Relaxed structures: Cmcm YSi(111) on F-43m ZnS(110)

2 cells of YSi(111) on 3 of ZnS(110), with [11-2] along [1-1-2]; the film is strained by +1.8% and −4.1% in the plane and +0.4% along its normal. The learned potential PET-MAD placed the film on the substrate, for up to three pairs of terminations. DFT then relaxed up to 6 Å on each side of the interface, with the rest of the substrate held and the rest of the film rigid, and the same atoms of each slab alone.

The strained slab of Cmcm YSi(111) alone (20 Si and 20 Y atoms), relaxed in r2SCAN+rVV10:
40
Lattice="3.7975 5.3705 0 -7.595 5.3705 0 0 0 25.6" pbc="T T F"
Si -4.666 3.796 6.76
Si 1.031 3.796 6.761
Y -1.755 3.125 6.989
Y -3.654 8.496 6.989
Y -6.239 6.298 7.618
Y -0.543 6.298 7.618
Si -3.353 5.572 7.672
Si 2.343 5.572 7.672
Si -2.052 4.434 9.561
Si -3.951 9.804 9.561
Y -4.868 3.783 9.715
Y 0.828 3.783 9.715
Y -1.834 1.594 10.333
Y -3.733 6.965 10.333
Si -6.551 6.324 10.524
Si -0.854 6.324 10.523
Si -5.261 5.164 12.309
Si 0.435 5.164 12.309
Y -2.378 4.503 12.493
Y -4.277 9.873 12.493
Y 0.657 2.33 13.114
Y -1.242 7.7 13.114
Si -2.157 1.67 13.296
Si -4.056 7.04 13.296
Si -2.787 5.871 15.064
Si 2.91 5.871 15.064
Y -5.606 5.225 15.248
Y 0.09 5.225 15.248
Y -2.568 3.041 15.86
Y -4.467 8.411 15.86
Si 0.308 2.377 16.038
Si -1.59 7.748 16.038
Si -6.002 6.628 17.908
Si -0.305 6.628 17.908
Y -3.133 5.902 17.97
Y 2.563 5.902 17.97
Y -0.02 3.698 18.591
Y -1.918 9.069 18.591
Si -2.791 3.054 18.823
Si -4.69 8.424 18.823
